Relaxed point defects in Nb2C (P-3m1)

Each is one defect in a periodic cell, named by the atoms that it adds and removes. Nearby atoms may have rearranged, and its site needn't be the most stable one. Unless it was free, the lattice is the bulk crystal's, which may come from another functional.

One interstitial H atom (C12HNb24), relaxed in r2SCAN with the lattice free:
37
Lattice="6.2717 0 -9.99 -3.1359 -5.4315 -9.99 0 0 -14.985" pbc="T T T"
Nb 3.125 -3.637 -28.746
Nb 1.565 -4.547 -26.263
Nb 0.022 -3.625 -23.79
Nb 3.132 -3.642 -23.766
Nb 4.7 -0.925 -23.767
H -1.573 -4.545 -23.067
Nb 1.558 -4.544 -21.266
Nb 3.131 -1.825 -21.268
Nb -1.573 -4.545 -21.2
C -1.575 -2.732 -19.999
C 1.55 -2.725 -20.029
Nb 0 -3.636 -18.756
Nb 3.104 -3.622 -18.795
Nb 1.563 -0.921 -18.771
Nb 4.697 -0.924 -18.772
Nb -1.573 -4.545 -16.273
Nb 1.565 -4.545 -16.264
Nb -0.009 -1.83 -16.273
Nb 3.132 -1.833 -16.271
C -1.573 -2.735 -15.024
C 1.561 -2.749 -15.034
C 3.129 -0.019 -15.033
Nb -0.008 -3.64 -13.776
Nb 1.561 -0.955 -13.8
Nb 4.699 -0.922 -13.777
Nb -1.573 -4.545 -11.294
Nb -0.002 -1.825 -11.276
Nb 3.129 -1.827 -11.269
C -1.572 -2.734 -10.038
C 1.576 -2.728 -10.039
C -0.007 -0.021 -10.009
C 3.133 -0.018 -10.009
Nb 1.563 -0.93 -8.766
Nb -0.007 -1.831 -6.274
C -0.005 -0.018 -5.034
C 3.13 -0.018 -5.034
C -0.006 -0.017 -0.048

One interstitial N atom (C24NNb48), relaxed in r2SCAN with the lattice free:
73
Lattice="0 0 9.9763 9.3991 5.4266 0 -9.3991 5.4266 0" pbc="T T T"
C -4.691 2.715 0.001
C 4.694 2.715 0.001
C -3.131 5.432 0.005
C 0.002 5.44 0.001
C 3.135 5.432 0.005
Nb 0.002 1.772 1.224
Nb -7.868 4.549 1.224
Nb -4.698 4.524 1.246
Nb -1.562 4.529 1.246
Nb 1.565 4.529 1.246
Nb 4.702 4.524 1.246
Nb 7.871 4.549 1.224
Nb -3.134 7.243 1.246
Nb 3.137 7.243 1.246
Nb -3.121 1.808 1.26
Nb 3.124 1.808 1.26
Nb 0.002 7.253 1.26
N 0.002 0.006 2.493
Nb -6.275 3.629 3.725
Nb -3.134 3.621 3.739
Nb 0.002 3.611 3.725
Nb 3.137 3.621 3.739
Nb 6.278 3.629 3.725
Nb -4.698 6.34 3.739
Nb -1.562 6.335 3.739
Nb 1.565 6.335 3.739
Nb 4.702 6.34 3.739
Nb -1.528 0.889 3.762
Nb 1.531 0.889 3.762
Nb 0.002 9.092 3.762
C -4.705 2.723 4.985
C -1.571 2.724 4.989
C 1.574 2.724 4.989
C 4.708 2.723 4.985
C -6.257 5.435 4.989
C -3.131 5.432 4.98
C 0.002 5.424 4.985
C 3.135 5.432 4.98
C 6.26 5.435 4.989
C -1.566 8.138 4.989
C 1.569 8.138 4.989
C 0.002 0.006 5.133
Nb -3.129 1.813 6.231
Nb 3.132 1.813 6.231
Nb -4.696 4.528 6.231
Nb -1.566 4.529 6.231
Nb 1.569 4.529 6.231
Nb 4.699 4.528 6.231
Nb -3.132 7.24 6.231
Nb 0.002 7.244 6.231
Nb 3.135 7.24 6.231
Nb 0.002 1.832 6.259
Nb -7.816 4.519 6.259
Nb 7.819 4.519 6.259
Nb -1.58 0.919 8.703
Nb 1.583 0.919 8.703
Nb -6.267 3.625 8.731
Nb -3.132 3.625 8.731
Nb 0.002 3.62 8.731
Nb 3.135 3.625 8.731
Nb 6.27 3.625 8.731
Nb -4.696 6.336 8.731
Nb -1.566 6.335 8.731
Nb 1.569 6.335 8.731
Nb 4.699 6.336 8.731
Nb 0.002 9.033 8.703
C 0.002 0.006 9.829
C -1.566 2.727 9.973
C 1.569 2.727 9.973
C -6.257 5.429 9.973
C 6.26 5.429 9.973
C -1.571 8.141 9.973
C 1.574 8.141 9.973

One interstitial O atom (C24Nb48O), relaxed in r2SCAN with the lattice free:
73
Lattice="0 0 9.9799 9.3979 5.4259 0 -9.3979 5.4259 0" pbc="T T T"
C -3.131 5.432 0.006
C 3.134 5.432 0.006
Nb 0.002 1.791 1.22
Nb -7.85 4.539 1.22
Nb -4.696 4.521 1.246
Nb -1.56 4.531 1.246
Nb 1.563 4.531 1.246
Nb 4.699 4.521 1.246
Nb 7.853 4.539 1.22
Nb -3.137 7.242 1.246
Nb 3.14 7.242 1.246
Nb -3.121 1.808 1.259
Nb 3.124 1.808 1.259
Nb 0.002 7.252 1.259
O 0.002 0.006 2.494
Nb -6.274 3.629 3.729
Nb -3.137 3.621 3.741
Nb 0.002 3.611 3.729
Nb 3.14 3.621 3.741
Nb 6.277 3.629 3.729
Nb -4.696 6.342 3.741
Nb -1.56 6.332 3.741
Nb 1.563 6.332 3.741
Nb 4.699 6.342 3.741
Nb -1.545 0.898 3.767
Nb 1.548 0.898 3.767
Nb 0.002 9.072 3.767
C -4.705 2.723 4.99
C -1.572 2.718 4.989
C 1.576 2.718 4.989
C 4.708 2.723 4.99
C -6.26 5.438 4.989
C -3.131 5.431 4.982
C 0.002 5.423 4.99
C 3.134 5.431 4.982
C 6.263 5.438 4.989
C -1.561 8.138 4.989
C 1.564 8.138 4.989
C 0.002 0.006 5.114
Nb -3.133 1.815 6.238
Nb 3.136 1.815 6.238
Nb -4.698 4.529 6.233
Nb -1.566 4.526 6.233
Nb 1.57 4.526 6.233
Nb 4.701 4.529 6.233
Nb -3.129 7.239 6.233
Nb 0.002 7.238 6.238
Nb 3.132 7.239 6.233
Nb 0.002 1.828 6.26
Nb -7.818 4.52 6.26
Nb 7.821 4.52 6.26
Nb -1.577 0.917 8.707
Nb 1.58 0.917 8.707
Nb -6.262 3.622 8.729
Nb -3.129 3.624 8.735
Nb 0.002 3.625 8.729
Nb 3.132 3.624 8.735
Nb 6.265 3.622 8.729
Nb -4.698 6.334 8.735
Nb -1.566 6.337 8.735
Nb 1.57 6.337 8.735
Nb 4.701 6.334 8.735
Nb 0.002 9.035 8.707
C 0.002 0.006 9.854
C -4.69 2.714 9.977
C -1.561 2.725 9.978
C 1.564 2.725 9.978
C 4.693 2.714 9.977
C -6.26 5.425 9.978
C 0.002 5.44 9.977
C 6.263 5.425 9.978
C -1.572 8.145 9.978
C 1.576 8.145 9.978

One interstitial F atom (C24FNb48), relaxed in r2SCAN with the lattice free:
73
Lattice="0 0 9.992 9.4268 5.4426 0 -9.4268 5.4426 0" pbc="T T T"
C -4.721 2.727 0.022
C 4.709 2.727 0.022
C -6.285 5.447 0.017
C 6.273 5.447 0.017
C -3.148 5.453 0.022
C -0.006 5.457 0.017
C 3.135 5.453 0.022
C -1.58 8.171 0.022
C 1.567 8.171 0.022
Nb -0.006 1.822 1.084
Nb -3.154 1.823 1.259
Nb 3.142 1.823 1.259
Nb -7.86 4.538 1.259
Nb -4.718 4.543 1.275
Nb -1.581 4.548 1.259
Nb 1.568 4.548 1.259
Nb 4.706 4.543 1.275
Nb 7.847 4.538 1.259
Nb -3.149 7.265 1.279
Nb -0.006 7.266 1.275
Nb 3.136 7.265 1.279
F -0.006 1.822 3.073
Nb -3.139 3.631 3.772
Nb 3.126 3.631 3.772
Nb 6.263 3.622 3.766
Nb -0.006 3.781 3.813
Nb -7.737 6.285 3.813
Nb 7.724 6.285 3.813
Nb -4.699 6.351 3.766
Nb -1.582 6.378 3.766
Nb 1.57 6.378 3.766
Nb 4.687 6.351 3.766
Nb -0.006 9.09 3.772
Nb 3.152 9.064 3.766
C -0.006 0.008 5.027
C -1.577 2.729 5.027
C 1.565 2.729 5.027
C 4.705 2.721 5.021
C -3.141 5.452 5.021
C 3.128 5.452 5.021
C -1.583 8.178 5.021
C 1.571 8.178 5.021
C 4.709 8.164 5.021
C -6.241 5.422 5.057
C 6.228 5.422 5.057
C -0.006 5.508 5.057
Nb -0.006 1.822 6.259
Nb 3.148 1.824 6.273
Nb -4.711 4.538 6.269
Nb 4.698 4.538 6.269
Nb 7.845 4.532 6.273
Nb -1.585 4.553 6.273
Nb 1.572 4.553 6.273
Nb -3.149 7.265 6.272
Nb -0.006 7.275 6.269
Nb 3.136 7.265 6.272
Nb 6.266 7.266 6.273
Nb 1.57 9.975 6.273
Nb -0.006 3.66 8.732
Nb -7.841 6.346 8.732
Nb 7.829 6.346 8.732
Nb -6.284 3.631 8.766
Nb -3.148 3.636 8.761
Nb 3.135 3.636 8.761
Nb 6.272 3.631 8.766
Nb -4.712 6.355 8.766
Nb -1.579 6.366 8.766
Nb 1.566 6.366 8.766
Nb 4.699 6.355 8.766
Nb -0.006 9.08 8.761
C -1.584 2.733 9.956
C 1.572 2.733 9.956
C 9.421 5.443 9.956

One interstitial B atom (BC24Nb48), relaxed in r2SCAN with the lattice free:
73
Lattice="0 0 9.9895 9.4127 5.4344 0 -9.4127 5.4344 0" pbc="T T T"
C -4.697 2.718 0.005
C 4.7 2.718 0.005
C -3.136 5.44 0
C 0.002 5.449 0.005
C 3.139 5.44 0
Nb 0.002 1.825 1.191
Nb -7.835 4.53 1.191
Nb 7.839 4.53 1.191
Nb -3.132 1.815 1.253
Nb 3.135 1.815 1.253
Nb -4.7 4.534 1.251
Nb -1.569 4.539 1.251
Nb 1.573 4.539 1.251
Nb 4.703 4.534 1.251
Nb -3.139 7.247 1.251
Nb 3.142 7.247 1.251
Nb 0.002 7.257 1.253
B 0.002 0.006 2.496
Nb -6.278 3.631 3.739
Nb -3.139 3.633 3.742
Nb 0.002 3.623 3.739
Nb 3.142 3.633 3.742
Nb 6.281 3.631 3.739
Nb -4.7 6.346 3.742
Nb -1.569 6.341 3.742
Nb 1.573 6.341 3.742
Nb 4.703 6.346 3.742
Nb -1.574 0.915 3.801
Nb 1.577 0.915 3.801
Nb 0.002 9.055 3.801
C -4.713 2.727 4.987
C -1.572 2.74 5.011
C 1.576 2.74 5.011
C 4.716 2.727 4.987
C -6.256 5.436 5.011
C -3.136 5.44 4.992
C 0.002 5.431 4.987
C 3.139 5.44 4.992
C 6.259 5.436 5.011
C -1.58 8.144 5.011
C 1.583 8.144 5.011
C 0.002 0.006 5.103
Nb -3.142 1.821 6.242
Nb 3.145 1.821 6.242
Nb -4.702 4.536 6.24
Nb -1.57 4.536 6.24
Nb 1.574 4.536 6.24
Nb 4.705 4.536 6.24
Nb -3.136 7.248 6.24
Nb 0.002 7.244 6.242
Nb 3.139 7.248 6.24
Nb 0.002 1.83 6.261
Nb -7.831 4.528 6.261
Nb 7.834 4.528 6.261
Nb -1.579 0.918 8.72
Nb 1.582 0.918 8.72
Nb -6.267 3.625 8.74
Nb -3.136 3.632 8.742
Nb 0.002 3.636 8.74
Nb 3.139 3.632 8.742
Nb 6.27 3.625 8.74
Nb -4.702 6.344 8.742
Nb -1.57 6.344 8.742
Nb 1.574 6.344 8.742
Nb 4.705 6.344 8.742
Nb 0.002 9.05 8.72
C 0.002 0.006 9.879
C -1.58 2.736 9.971
C 1.583 2.736 9.971
C -6.256 5.444 9.971
C 6.259 5.444 9.971
C -1.572 8.14 9.971
C 1.576 8.14 9.971

One interstitial S atom (C24Nb48S), relaxed in r2SCAN with the lattice free:
73
Lattice="0 0 9.9958 9.4381 5.4491 0 -9.4381 5.4491 0" pbc="T T T"
C -9.436 5.448 0.113
Nb -3.148 1.817 1.191
Nb 0.002 1.836 1.213
Nb -7.845 4.529 1.213
Nb -4.717 4.541 1.207
Nb -1.573 4.539 1.207
Nb 1.576 4.539 1.207
Nb 4.72 4.541 1.207
Nb -6.287 7.266 1.191
Nb -3.143 7.263 1.207
Nb 0.002 7.26 1.191
Nb 3.147 7.263 1.207
Nb -1.59 9.978 1.213
Nb -1.714 0.989 3.61
Nb -7.721 6.438 3.61
Nb 0.002 8.916 3.61
Nb -6.291 3.632 3.725
Nb 0.002 3.63 3.725
Nb -3.163 3.651 3.717
Nb 3.166 3.651 3.717
Nb -1.58 6.33 3.717
Nb 1.583 6.33 3.717
Nb -4.691 6.361 3.717
Nb 4.694 6.361 3.717
Nb -3.144 9.081 3.725
S -9.436 5.448 4.768
C -4.717 2.723 4.965
C -1.588 2.752 4.957
C 1.591 2.752 4.957
C -6.257 5.447 4.957
C -3.144 5.448 4.973
C 0.002 5.448 4.965
C 3.148 5.448 4.973
C 6.26 5.447 4.957
C -1.588 8.143 4.957
C 1.591 8.143 4.957
C -4.718 8.172 4.965
Nb -3.143 1.814 6.215
Nb 0.002 1.861 6.243
Nb -7.823 4.516 6.243
Nb -4.703 4.537 6.208
Nb 4.706 4.537 6.208
Nb -1.576 4.553 6.208
Nb 1.579 4.553 6.208
Nb -6.292 7.263 6.215
Nb -3.154 7.253 6.208
Nb 0.002 7.266 6.215
Nb 3.157 7.253 6.208
Nb -1.612 9.965 6.243
C -9.436 5.448 7.471
Nb -1.543 0.891 8.749
Nb -6.297 3.635 8.699
Nb -3.146 3.633 8.709
Nb 0.002 3.624 8.699
Nb 3.149 3.633 8.709
Nb -7.892 6.34 8.749
Nb -4.715 6.357 8.709
Nb -1.572 6.353 8.709
Nb 1.575 6.353 8.709
Nb 4.718 6.357 8.709
Nb -3.138 9.084 8.699
Nb 0.002 9.113 8.749
C -4.728 2.729 9.953
C -1.579 2.739 9.96
C 1.582 2.739 9.96
C -6.273 5.446 9.96
C -3.144 5.448 9.953
C 0.002 5.436 9.953
C 3.148 5.448 9.953
C 6.276 5.446 9.96
C -4.707 8.178 9.953
C -1.582 8.158 9.96
C 1.585 8.158 9.96
